Relaxed surfaces of NiZrB2O6 (R-3)

Miller indices refer to the conventional cell with roughly a = 4.7 Å, c = 15.1 Å. A slab's termination, or an adsorbate's site, needn't be the most stable one. Unless it was free, the lattice is the bulk crystal's, which may come from another functional.

A (10-14) slab (12 B, 6 Ni, 36 O and 6 Zr atoms), relaxed in r2SCAN:
60
Lattice="8.7942 0 0 3.699 7.9782 0 0 0 22.1746" pbc="T T F"
O 5.787 2.735 7.538
O 3.239 6.725 7.538
O 1.731 2.063 7.586
O 7.977 6.052 7.586
O 3.661 0.745 8.209
O 7.862 0.998 8.2
B 6.116 3.86 8.236
O 9.907 4.734 8.209
O 5.315 4.987 8.2
B 12.362 7.849 8.236
B 2.849 1.904 8.277
B 9.096 5.893 8.277
Zr 5.723 0.93 8.419
Ni 8.954 2.864 8.384
Zr 3.176 4.919 8.419
Ni 6.407 6.853 8.384
O 3.351 2.934 9.12
O 7.203 3.797 9.114
O 9.598 6.923 9.12
O 4.655 7.787 9.115
O 5.646 1.607 10.316
O 9.523 2.475 10.301
O 3.099 5.596 10.316
O 6.975 6.464 10.301
O 7.505 0.338 11.096
Zr 0.82 0.523 11.087
O 2.93 0.709 11.078
B 6.77 1.488 11.125
Ni 3.944 2.518 11.087
B 9.911 3.548 11.05
O 4.958 4.327 11.096
Zr 7.067 4.513 11.087
O 9.176 4.698 11.078
B 4.222 5.477 11.125
Ni 10.19 6.507 11.087
B 7.364 7.537 11.05
O 7.159 2.561 11.873
O 2.241 3.429 11.858
O 4.611 6.55 11.873
O 8.488 7.418 11.858
O 0.685 1.238 13.06
O 4.536 2.102 13.055
O 6.931 5.228 13.06
O 10.783 6.091 13.055
Zr 4.712 0.116 13.755
Ni 7.727 2.172 13.79
Zr 2.164 4.106 13.755
Ni 5.18 6.161 13.79
B 1.772 1.176 13.939
B 5.038 3.132 13.898
B 8.018 5.165 13.939
B 11.285 7.121 13.898
O 2.573 0.049 13.975
O 6.774 0.302 13.965
O 8.819 4.038 13.975
O 4.227 4.291 13.965
O 2.101 2.3 14.637
O 6.157 2.973 14.589
O 8.347 6.289 14.637
O 3.609 6.962 14.589

A (10-14) slab with H added as an adsorbate (12 B, 1 H, 6 Ni, 36 O and 6 Zr atoms, net moment 0.7 μB), relaxed in r2SCAN with the first 36 atoms held:
61
Lattice="3.699 7.9782 0 -8.7942 0 0 0 0 22.1746" pbc="T T F"
O -7.063 2.063 6.336
O -3.007 2.735 6.288
O -0.817 6.052 6.336
O -5.555 6.725 6.288
O -0.932 0.998 6.95
O -3.479 4.987 6.95
O -5.133 0.745 6.959
B -5.945 1.904 7.027
B -2.679 3.86 6.986
O 1.113 4.734 6.959
B 0.302 5.893 7.027
B 3.568 7.849 6.986
Ni 0.16 2.864 7.134
Ni -2.388 6.853 7.134
Zr -3.071 0.93 7.169
Zr -5.618 4.919 7.169
O -5.443 2.934 7.87
O -1.591 3.797 7.864
O 0.804 6.923 7.87
O -4.139 7.787 7.865
O -3.148 1.607 9.066
O 0.729 2.475 9.051
O -5.695 5.596 9.066
O -1.819 6.464 9.051
O -1.289 0.338 9.846
Zr -7.974 0.523 9.837
O -5.865 0.709 9.828
Ni -4.85 2.518 9.837
B 1.117 3.548 9.8
O -3.836 4.327 9.846
Zr -1.727 4.513 9.837
O 0.382 4.698 9.828
Ni 1.396 6.507 9.837
B -1.43 7.537 9.8
B -2.024 1.488 9.875
B -4.572 5.477 9.875
O -1.658 2.544 10.643
O -6.55 3.474 10.598
O -0.291 7.447 10.63
O -4.206 6.528 10.668
O -4.696 2.08 11.812
O -7.858 1.171 11.862
O -1.777 5.027 11.884
Zr -3.888 0.165 12.548
Ni -0.959 1.832 12.561
Zr -6.509 3.557 12.638
B -0.621 4.988 12.644
Ni -3.39 6.026 12.596
B -3.894 2.86 12.678
O 0.147 3.843 12.724
O -2.291 7.835 12.787
O 1.916 7.87 12.835
B -6.903 0.891 12.858
O -4.405 4.107 12.908
B 2.797 6.872 13.242
O -2.928 2.096 13.255
O -0.2 6.154 13.252
O 2.161 5.574 13.357
H 1.139 5.8 13.427
O -4.728 7.031 13.524
O -6.674 1.937 13.745

A (10-14) slab with H added as an adsorbate (12 B, 1 H, 6 Ni, 36 O and 6 Zr atoms, net moment 1 μB), relaxed in r2SCAN with the first 36 atoms held:
61
Lattice="3.699 7.9782 0 -8.7942 0 0 0 0 22.1746" pbc="T T F"
O -7.063 2.063 6.336
O -3.007 2.735 6.288
O -0.817 6.052 6.336
O -5.555 6.725 6.288
O -0.932 0.998 6.95
O -3.479 4.987 6.95
O -5.133 0.745 6.959
B -5.945 1.904 7.027
B -2.679 3.86 6.986
O 1.113 4.734 6.959
B 0.302 5.893 7.027
B 3.568 7.849 6.986
Ni 0.16 2.864 7.134
Ni -2.388 6.853 7.134
Zr -3.071 0.93 7.169
Zr -5.618 4.919 7.169
O -5.443 2.934 7.87
O -1.591 3.797 7.864
O 0.804 6.923 7.87
O -4.139 7.787 7.865
O -3.148 1.607 9.066
O 0.729 2.475 9.051
O -5.695 5.596 9.066
O -1.819 6.464 9.051
O -1.289 0.338 9.846
Zr -7.974 0.523 9.837
O -5.865 0.709 9.828
Ni -4.85 2.518 9.837
B 1.117 3.548 9.8
O -3.836 4.327 9.846
Zr -1.727 4.513 9.837
O 0.382 4.698 9.828
Ni 1.396 6.507 9.837
B -1.43 7.537 9.8
B -2.024 1.488 9.875
B -4.572 5.477 9.875
O -1.632 2.553 10.634
O -6.579 3.416 10.639
O -4.165 6.535 10.652
O -0.335 7.422 10.651
O 1.983 6.02 11.615
O -4.224 2.104 11.787
O -1.817 5.145 11.811
O -8.177 1.131 11.896
Zr -4.12 0.141 12.547
Ni -0.997 2.185 12.522
Ni -3.45 6.053 12.513
B -3.661 3.124 12.595
O -4.393 4.335 12.602
B -7.043 1.096 12.699
Zr -6.563 4.155 12.659
B -0.73 5.112 12.698
O -2.615 7.873 12.741
O 0.06 3.984 12.755
B 2.017 6.696 12.826
O -2.115 0.045 12.894
O -6.593 2.199 13.343
O -2.584 2.885 13.332
O -0.453 6.266 13.35
O 2.419 5.857 13.824
H -3.091 5.78 13.858

A (10-14) slab (12 B, 6 Ni, 36 O and 6 Zr atoms), relaxed in HSE06+D4 with the first 36 atoms held:
60
Lattice="3.699 7.9782 0 -8.7942 0 0 0 0 22.1746" pbc="T T F"
O -7.063 2.063 6.336
O -3.007 2.735 6.288
O -0.817 6.052 6.336
O -5.555 6.725 6.288
O -0.932 0.998 6.95
O -3.479 4.987 6.95
O -5.133 0.745 6.959
B -5.945 1.904 7.027
B -2.679 3.86 6.986
O 1.113 4.734 6.959
B 0.302 5.893 7.027
B 3.568 7.849 6.986
Ni 0.16 2.864 7.134
Ni -2.388 6.853 7.134
Zr -3.071 0.93 7.169
Zr -5.618 4.919 7.169
O -5.443 2.934 7.87
O -1.591 3.797 7.864
O 0.804 6.923 7.87
O -4.139 7.787 7.865
O -3.148 1.607 9.066
O 0.729 2.475 9.051
O -5.695 5.596 9.066
O -1.819 6.464 9.051
O -1.289 0.338 9.846
Zr -7.974 0.523 9.837
O -5.865 0.709 9.828
Ni -4.85 2.518 9.837
B 1.117 3.548 9.8
O -3.836 4.327 9.846
Zr -1.727 4.513 9.837
O 0.382 4.698 9.828
Ni 1.396 6.507 9.837
B -1.43 7.537 9.8
B -2.024 1.488 9.875
B -4.572 5.477 9.875
O -1.633 2.565 10.607
O -6.558 3.432 10.606
O -4.181 6.554 10.607
O -0.312 7.422 10.606
O -8.101 1.241 11.791
O -4.26 2.096 11.807
O -1.855 5.23 11.791
O 1.987 6.085 11.807
Zr -4.085 0.117 12.486
Ni -1.073 2.177 12.527
Zr -6.632 4.107 12.486
Ni -3.621 6.166 12.527
B -3.763 3.132 12.638
B 2.483 7.121 12.638
O -6.212 0.064 12.704
O -2.031 0.295 12.7
B -7.014 1.184 12.667
O 0.034 4.053 12.704
O -4.579 4.284 12.7
B -0.767 5.174 12.667
O -2.643 2.982 13.321
O -5.191 6.971 13.321
O -6.699 2.31 13.363
O -0.453 6.299 13.363

A (10-14) slab with H added as an adsorbate (12 B, 1 H, 6 Ni, 36 O and 6 Zr atoms, net moment 1 μB), relaxed in HSE06+D4 with the first 36 atoms held:
61
Lattice="3.699 7.9782 0 -8.7942 0 0 0 0 22.1746" pbc="T T F"
O -7.063 2.063 6.336
O -3.007 2.735 6.288
O -0.817 6.052 6.336
O -5.555 6.725 6.288
O -0.932 0.998 6.95
O -3.479 4.987 6.95
O -5.133 0.745 6.959
B -5.945 1.904 7.027
B -2.679 3.86 6.986
O 1.113 4.734 6.959
B 0.302 5.893 7.027
B 3.568 7.849 6.986
Ni 0.16 2.864 7.134
Ni -2.388 6.853 7.134
Zr -3.071 0.93 7.169
Zr -5.618 4.919 7.169
O -5.443 2.934 7.87
O -1.591 3.797 7.864
O 0.804 6.923 7.87
O -4.139 7.787 7.865
O -3.148 1.607 9.066
O 0.729 2.475 9.051
O -5.695 5.596 9.066
O -1.819 6.464 9.051
O -1.289 0.338 9.846
Zr -7.974 0.523 9.837
O -5.865 0.709 9.828
Ni -4.85 2.518 9.837
B 1.117 3.548 9.8
O -3.836 4.327 9.846
Zr -1.727 4.513 9.837
O 0.382 4.698 9.828
Ni 1.396 6.507 9.837
B -1.43 7.537 9.8
B -2.024 1.488 9.875
B -4.572 5.477 9.875
O -1.638 2.584 10.556
O -6.561 3.484 10.609
O -0.283 7.416 10.617
O -4.223 6.522 10.668
O -4.613 2.002 11.728
O -7.861 1.122 11.813
O -1.791 5.038 11.867
Zr -3.913 0.132 12.583
Ni -1.147 1.608 12.559
B -0.637 5.012 12.639
Ni -3.417 6.016 12.551
B -3.966 2.764 12.704
Zr -6.589 3.55 12.653
O 0.185 3.92 12.65
O -2.328 7.787 12.74
B -6.908 0.864 12.792
O 1.834 7.704 12.823
O -4.475 4.02 12.894
O -0.276 6.144 13.32
B 2.733 6.763 13.299
O -3.108 1.969 13.412
O 2.097 5.493 13.541
O -4.784 6.93 13.497
H 1.095 5.727 13.592
O -6.659 1.897 13.679
